Relaxed structures: R-3 ZnTiO3(0001) on P63/mmc BaAgP(0001)

3 cells of ZnTiO3(0001) on 4 of BaAgP(0001), with [01-10] along [1-210]; the film is strained by +2.1% and +2.1% in the plane and −1.5% along its normal. The learned potential PET-MAD placed the film on the substrate, for up to three pairs of terminations. DFT then relaxed up to 6 Å on each side of the interface, with the rest of the substrate held and the rest of the film rigid, and the same atoms of each slab alone.

The interface (20 Ag, 20 Ba, 72 O, 20 P, 24 Ti and 24 Zn atoms), relaxed in r2SCAN+rVV10:
180
Lattice="4.4837 7.7661 0 -8.9675 0 0 0 0 53.76" pbc="T T F"
Ba -4.486 0.079 7.067
Ba -0.002 0.079 7.067
Ag -4.486 5.013 8.71
Ag -0.002 5.013 8.71
P -2.243 6.474 8.761
P 2.241 6.474 8.761
Ag -6.725 1.42 8.968
Ag -2.241 1.42 8.968
P -4.484 2.541 9.109
P -0.001 2.541 9.109
Ba -2.244 3.928 11.102
Ba 2.24 3.928 11.102
Ba -4.487 7.725 11.129
Ba -0.003 7.725 11.129
P -6.726 1.294 13.335
P -2.242 1.294 13.335
Ag -4.484 2.589 13.335
Ag 0 2.589 13.335
P -4.484 5.177 13.335
P 0 5.177 13.335
Ag -2.242 6.472 13.335
Ag 2.242 6.472 13.335
Ba -4.484 0 15.551
Ba 0 0 15.551
Ba -2.242 3.883 15.551
Ba 2.242 3.883 15.551
Ag -6.726 1.294 17.767
Ag -2.242 1.294 17.767
P -4.484 2.589 17.767
P 0 2.589 17.767
Ag -4.484 5.177 17.767
Ag 0 5.177 17.767
P -2.242 6.472 17.767
P 2.242 6.472 17.767
Ba -4.484 0 19.983
Ba 0 0 19.983
Ba -2.242 3.883 19.983
Ba 2.242 3.883 19.983
P -6.726 1.294 22.199
P -2.242 1.294 22.199
Ag -4.484 2.589 22.199
Ag 0 2.589 22.199
P -4.484 5.177 22.199
P 0 5.177 22.199
Ag -2.242 6.472 22.199
Ag 2.242 6.472 22.199
Ba -4.478 0.051 24.435
Ba -6.732 3.845 24.428
Ba -2.246 3.838 24.434
Ba -0.023 0.086 24.506
P -2.252 6.435 26.308
P 2.234 6.422 26.372
P -4.489 2.57 26.54
Ag -4.501 5.304 26.474
Ag -0.003 5.477 26.72
Ag -6.655 1.103 26.897
Ag -2.343 1.135 26.957
P -0.06 2.351 27.398
Ba -6.564 3.936 28.559
Ba -2.408 4.202 28.583
Zn -0.219 1.908 29.708
Zn -0.319 7.225 30.351
O -3.181 0.378 30.735
O -6.385 0.46 30.735
O -4.805 2.848 30.741
O -0.376 5.344 30.721
O 2.493 5.578 30.743
O -0.346 0.239 30.764
O -1.861 2.975 30.809
O 1.286 2.959 30.804
O -3.114 5.573 30.756
Zn -4.795 4.74 31.231
Ti -3.324 7.311 31.54
Ti -3.268 2.062 31.558
Ti 1.119 4.617 31.65
Ti -6.291 2.049 32.014
Ti 2.626 7.263 31.966
Ti -1.799 4.68 32.085
O -4.776 6.426 32.795
O -7.681 1.05 32.907
O -1.993 1.158 32.909
O -4.75 1.36 32.891
O -3.239 3.715 32.878
O -6.405 3.774 32.885
O 1.265 6.274 32.895
O -1.955 6.36 32.92
O -0.259 3.958 32.958
Zn -0.324 2.04 33.672
Zn -0.304 7.262 33.711
Zn -4.809 4.648 33.863
Zn -3.296 2.043 34.51
Zn -3.275 7.247 34.508
Zn 1.168 4.654 34.554
O -3.361 0.179 35.294
O -6.121 0.356 35.294
O -0.411 0.468 35.294
O 1.122 2.768 35.294
O -1.637 2.945 35.294
O -4.895 3.057 35.294
O -3.361 5.357 35.294
O 2.846 5.534 35.294
O -0.411 5.646 35.294
Ti -6.286 2.06 36.095
Ti -1.803 4.649 36.095
Ti 2.681 7.238 36.095
Ti -0.309 2.061 36.654
Ti -4.793 4.649 36.654
Ti -0.309 7.238 36.654
O -1.7 1.063 37.454
O -4.959 1.175 37.456
O -7.718 1.353 37.455
O -6.184 3.652 37.454
O -0.476 3.764 37.456
O -3.234 3.942 37.455
O -1.7 6.24 37.454
O -4.959 6.352 37.456
O 1.25 6.53 37.455
Zn -3.297 2.06 38.238
Zn 1.187 4.648 38.238
Zn -3.297 7.237 38.238
Zn -6.286 2.06 39.047
Zn -1.803 4.649 39.047
Zn 2.681 7.237 39.047
O -6.351 0.179 39.832
O -0.143 0.356 39.831
O -3.4 0.468 39.832
O -1.867 2.768 39.832
O -4.626 2.945 39.831
O 1.084 3.057 39.832
O 2.617 5.357 39.832
O -0.143 5.534 39.831
O -3.4 5.646 39.832
Ti -0.308 2.06 40.632
Ti -4.792 4.649 40.632
Ti -0.308 7.238 40.632
Ti -3.298 2.061 41.192
Ti 1.186 4.649 41.192
Ti -3.298 7.238 41.192
O -4.689 1.063 41.992
O -7.949 1.175 41.994
O -1.739 1.353 41.993
O -0.205 3.652 41.992
O -3.465 3.764 41.994
O -6.223 3.942 41.993
O -4.689 6.24 41.992
O 1.019 6.352 41.994
O -1.739 6.53 41.993
Zn -6.286 2.059 42.787
Zn -1.802 4.647 42.787
Zn 2.682 7.236 42.787
Zn -0.31 2.06 43.554
Zn -4.794 4.648 43.554
Zn -0.31 7.237 43.554
O -0.363 0.199 44.378
O -6.383 0.446 44.378
O -3.159 0.361 44.378
O -4.847 2.787 44.378
O 1.325 2.95 44.378
O -1.899 3.035 44.378
O -0.363 5.376 44.378
O -3.159 5.538 44.378
O 2.585 5.624 44.378
Ti -3.301 2.059 45.228
Ti 1.182 4.648 45.228
Ti -3.301 7.237 45.228
Ti -6.292 2.059 45.723
Ti -1.808 4.647 45.723
Ti 2.676 7.236 45.723
O -7.674 1.089 46.514
O -1.956 1.155 46.511
O -4.76 1.348 46.514
O -6.44 3.744 46.511
O -3.19 3.677 46.514
O -0.277 3.937 46.514
O -1.957 6.332 46.511
O 1.293 6.266 46.514
O -4.76 6.526 46.514
Zn -0.312 2.061 46.705
Zn -4.796 4.649 46.705
Zn -0.312 7.238 46.705

The strained slab of R-3 ZnTiO3(0001) alone (72 O, 24 Ti and 24 Zn atoms), relaxed in r2SCAN+rVV10:
120
Lattice="4.4837 7.7661 0 -8.9675 0 0 0 0 30.24" pbc="T T F"
Zn -0.308 2.053 7.069
Zn -4.792 4.642 7.069
Zn -0.308 7.23 7.069
O -0.344 0.179 7.253
O -6.398 0.433 7.253
O -3.151 0.371 7.253
O -4.828 2.767 7.253
O -1.914 3.021 7.253
O 1.333 2.959 7.253
O -0.344 5.356 7.253
O -3.151 5.548 7.253
O 2.57 5.61 7.253
Ti -3.297 2.053 8.041
Ti 1.187 4.641 8.041
Ti -3.298 7.23 8.041
Ti -6.286 2.052 8.525
Ti -1.802 4.642 8.525
Ti 2.681 7.23 8.525
O -7.687 1.076 9.383
O -1.949 1.166 9.383
O -4.74 1.329 9.383
O -3.203 3.664 9.383
O -6.433 3.755 9.383
O -0.256 3.917 9.383
O -1.949 6.343 9.383
O 1.281 6.253 9.383
O -4.74 6.506 9.383
Zn -0.308 2.052 10.214
Zn -4.792 4.641 10.214
Zn -0.308 7.23 10.214
Zn -3.297 2.052 10.974
Zn 1.187 4.641 10.974
Zn -3.297 7.23 10.974
O -3.36 0.171 11.771
O -6.12 0.348 11.77
O -0.41 0.46 11.77
O 1.123 2.76 11.771
O -1.636 2.937 11.77
O -4.894 3.049 11.77
O -3.36 5.349 11.771
O 2.848 5.526 11.77
O -0.41 5.638 11.77
Ti -6.285 2.052 12.571
Ti -1.802 4.641 12.571
Ti 2.682 7.23 12.571
Ti -0.308 2.053 13.13
Ti -4.792 4.641 13.13
Ti -0.308 7.23 13.13
O -1.699 1.055 13.93
O -4.958 1.167 13.932
O -7.717 1.345 13.931
O -6.183 3.644 13.93
O -0.475 3.756 13.932
O -3.233 3.934 13.931
O -1.699 6.232 13.93
O -4.958 6.344 13.932
O 1.251 6.522 13.931
Zn -3.296 2.052 14.714
Zn 1.188 4.64 14.714
Zn -3.296 7.229 14.714
Zn -6.285 2.052 15.523
Zn -1.802 4.641 15.523
Zn 2.682 7.229 15.523
O -6.349 0.171 16.308
O -0.142 0.348 16.307
O -3.399 0.46 16.308
O -1.866 2.76 16.308
O -4.625 2.937 16.307
O 1.085 3.049 16.308
O 2.618 5.349 16.308
O -0.142 5.526 16.307
O -3.399 5.638 16.308
Ti -0.307 2.052 17.108
Ti -4.791 4.641 17.108
Ti -0.307 7.23 17.108
Ti -3.297 2.053 17.668
Ti 1.187 4.641 17.668
Ti -3.297 7.23 17.668
O -4.688 1.055 18.468
O -7.947 1.167 18.47
O -1.738 1.345 18.469
O -0.204 3.644 18.468
O -3.464 3.756 18.47
O -6.222 3.934 18.469
O -4.688 6.232 18.468
O 1.02 6.344 18.47
O -1.738 6.522 18.469
Zn -6.285 2.051 19.263
Zn -1.801 4.639 19.263
Zn 2.683 7.228 19.263
Zn -0.309 2.052 20.03
Zn -4.793 4.64 20.03
Zn -0.309 7.229 20.03
O -0.362 0.191 20.854
O -6.382 0.438 20.855
O -3.158 0.353 20.854
O -4.845 2.779 20.854
O 1.326 2.942 20.854
O -1.898 3.027 20.855
O -0.362 5.368 20.854
O -3.158 5.53 20.854
O 2.586 5.616 20.855
Ti -3.3 2.051 21.704
Ti 1.184 4.64 21.704
Ti -3.3 7.229 21.704
Ti -6.291 2.051 22.2
Ti -1.807 4.639 22.2
Ti 2.677 7.228 22.2
O -7.673 1.081 22.99
O -1.955 1.147 22.987
O -4.759 1.34 22.99
O -6.439 3.736 22.987
O -3.189 3.669 22.99
O -0.275 3.929 22.99
O -1.955 6.324 22.987
O 1.294 6.258 22.99
O -4.759 6.518 22.99
Zn -0.311 2.053 23.181
Zn -4.795 4.641 23.181
Zn -0.311 7.23 23.181
